Relaxed structures: I41/a SrMoO4(112) on R-3m RbTmO2(10-14)

1 cell of SrMoO4(112) on 2 of RbTmO2(10-14), with [11-1] along [1-210]; the film is strained by −0.8% and −3.6% in the plane and +2.1% along its normal. The learned potential PET-MAD placed the film on the substrate, for up to three pairs of terminations. DFT then relaxed up to 6 Å on each side of the interface, with the rest of the substrate held and the rest of the film rigid, and the same atoms of each slab alone.

The interface (12 Mo, 80 O, 16 Rb, 12 Sr and 16 Tm atoms), relaxed in r2SCAN+rVV10:
136
Lattice="6.8065 0 0 0 7.5617 0 0 0 53.76" pbc="T T F"
Rb 1.709 4.292 7.08
Rb 5.112 4.292 7.08
O 3.4 6.624 7.394
O 6.804 6.624 7.394
Tm 1.7 0.462 7.67
Tm 5.104 0.462 7.67
O 3.402 2.032 7.778
O 6.805 2.032 7.778
O 1.701 0.632 9.854
O 5.105 0.632 9.854
Tm 0 2.183 10.062
Tm 3.403 2.183 10.062
Rb 0.003 5.848 10.063
Rb 3.406 5.848 10.063
O 1.701 3.636 10.35
O 5.104 3.636 10.35
O 0 2.214 12.416
O 3.403 2.214 12.416
Tm 1.702 3.684 12.671
Tm 5.105 3.684 12.671
Rb 1.702 7.465 12.671
Rb 5.105 7.465 12.671
O 0 5.154 12.927
O 3.403 5.154 12.927
O 1.702 3.746 14.934
O 5.105 3.746 14.934
Rb 0 1.435 15.189
Rb 3.403 1.435 15.189
Tm 0 5.216 15.189
Tm 3.403 5.216 15.189
O 1.702 6.686 15.445
O 5.105 6.686 15.445
O 0 5.277 17.452
O 3.403 5.277 17.452
Rb 1.702 2.967 17.708
Rb 5.105 2.967 17.708
Tm 1.702 6.748 17.708
Tm 5.105 6.748 17.708
O 0 0.656 17.963
O 3.403 0.656 17.963
O 1.702 6.809 19.97
O 5.105 6.809 19.97
Tm 0 0.718 20.226
Tm 3.403 0.718 20.226
Rb 0 4.498 20.226
Rb 3.403 4.498 20.226
O 1.702 2.188 20.481
O 5.105 2.188 20.481
O 3.408 0.778 22.47
O 6.803 0.779 22.483
Tm 1.706 2.238 22.746
Tm 5.103 2.23 22.746
Rb 5.114 6.03 22.821
Rb 1.68 6.068 22.792
O 0.004 3.731 23.075
O 3.408 3.761 23.076
O 1.733 2.243 24.894
O 5.079 2.232 24.953
Tm 0.009 3.611 25.291
Tm 3.426 3.658 25.289
Rb 3.372 7.508 25.286
Rb 6.695 0.028 25.399
O 5.152 5.074 25.73
O 1.685 4.787 26.099
O 1.692 0.449 27.154
O 4.745 0.497 27.567
O 6.627 2.653 27.59
O 3.955 3.312 27.786
Sr 5.145 5.67 28.187
Mo 5.116 2.043 28.302
Sr 1.722 3.98 28.498
Mo 1.811 0.095 28.818
O 2.892 6.225 28.911
O 0.16 7.161 29.272
O 2.313 1.677 29.487
O 6.438 4.326 29.921
O 5.17 1.819 30.057
O 2.487 4.388 30.916
O 4.729 6.138 31.109
O 2.139 7.295 31.404
Sr 6.486 0.22 31.707
Mo 6.496 4.021 31.675
Mo 3.115 5.829 31.728
Sr 3.11 2.09 31.759
O 0.656 2.567 31.948
O 4.932 3.637 32.413
O 0.348 5.423 32.544
O 4.463 0.554 33.203
O 3.14 5.528 33.483
O 0.474 0.676 34.126
O 2.706 2.421 34.29
O 0.13 3.507 34.741
Mo 4.499 0.229 34.954
Mo 1.121 2.069 35.006
Sr 4.514 3.995 34.98
Sr 1.106 5.864 34.979
O 5.491 6.355 35.224
O 2.913 7.441 35.668
O 5.141 1.623 35.837
O 2.48 4.335 36.478
O 1.157 1.747 36.758
O 5.298 4.457 37.401
O 0.723 6.202 37.565
O 4.953 7.288 38.017
Mo 2.516 4.01 38.229
Sr 2.531 0.214 38.255
Sr 5.93 2.083 38.254
Mo 5.945 5.85 38.282
O 3.508 2.574 38.499
O 0.93 3.66 38.943
O 3.158 5.404 39.112
O 0.497 0.554 39.754
O 5.981 5.528 40.033
O 3.315 0.676 40.677
O 5.542 2.407 40.842
O 2.979 3.521 41.329
Mo 0.551 0.243 41.496
Sr 0.535 4.027 41.533
Mo 3.96 2.066 41.562
Sr 3.955 5.849 41.56
O 1.532 6.365 41.777
O 5.786 7.42 42.22
O 1.159 1.673 42.348
O 5.325 4.261 43.052
O 3.98 1.668 43.296
O 1.262 4.476 43.976
O 3.533 6.31 44.099
Sr 5.446 0.145 44.717
Sr 1.901 2.223 44.664
O 1.026 7.453 44.665
Mo 5.37 3.962 44.82
Mo 1.95 5.913 44.828
O 6.322 2.484 45.212
O 3.767 3.588 45.415
O 5.937 5.411 45.632
O 2.162 5.657 46.493

The strained slab of I41/a SrMoO4(112) alone (12 Mo, 48 O and 12 Sr atoms), relaxed in r2SCAN+rVV10:
72
Lattice="6.8065 0 0 0 7.5617 0 0 0 33.6" pbc="T T F"
O 1.493 0.465 6.936
O 4.509 0.719 7.803
O 6.691 2.522 8.018
O 4.136 3.634 8.226
Mo 1.699 0.212 8.603
Mo 5.09 2.157 8.621
Sr 1.749 3.902 8.745
Sr 5.008 5.977 8.699
O 2.627 6.236 8.771
O 0.112 7.37 9.323
O 2.379 1.654 9.458
O 6.475 4.448 10.125
O 5.136 1.856 10.389
O 2.483 4.449 11.066
O 4.671 6.256 11.2
O 2.12 7.317 11.637
Sr 6.503 0.27 11.858
Sr 3.114 2.094 11.886
Mo 6.497 4.057 11.86
Mo 3.097 5.876 11.922
O 0.67 2.604 12.106
O 4.911 3.721 12.574
O 0.338 5.453 12.742
O 4.471 0.583 13.385
O 3.148 5.556 13.665
O 0.482 0.704 14.308
O 2.714 2.45 14.472
O 0.137 3.535 14.923
Mo 4.507 0.257 15.136
Mo 1.129 2.097 15.188
Sr 4.522 4.024 15.162
Sr 1.114 5.893 15.161
O 5.499 6.383 15.406
O 2.92 7.469 15.85
O 5.149 1.651 16.019
O 2.488 4.363 16.66
O 1.165 1.775 16.94
O 5.305 4.485 17.583
O 0.731 6.231 17.747
O 4.961 7.316 18.199
Sr 2.539 0.243 18.437
Sr 5.937 2.112 18.436
Mo 2.524 4.038 18.411
Mo 5.953 5.878 18.464
O 3.516 2.602 18.681
O 0.937 3.688 19.125
O 3.166 5.432 19.294
O 0.505 0.583 19.936
O 5.989 5.556 20.215
O 3.323 0.704 20.858
O 5.55 2.436 21.024
O 2.987 3.549 21.511
Mo 0.559 0.271 21.678
Mo 3.968 2.095 21.744
Sr 0.543 4.055 21.715
Sr 3.963 5.878 21.742
O 1.54 6.394 21.959
O 5.794 7.448 22.402
O 1.167 1.702 22.53
O 5.333 4.29 23.234
O 3.988 1.696 23.477
O 1.27 4.505 24.158
O 3.541 6.339 24.281
Sr 1.908 2.252 24.846
O 1.034 7.481 24.847
Sr 5.454 0.173 24.899
Mo 5.378 3.991 25.002
Mo 1.958 5.942 25.01
O 6.33 2.513 25.394
O 3.775 3.616 25.597
O 5.944 5.439 25.814
O 2.17 5.685 26.675
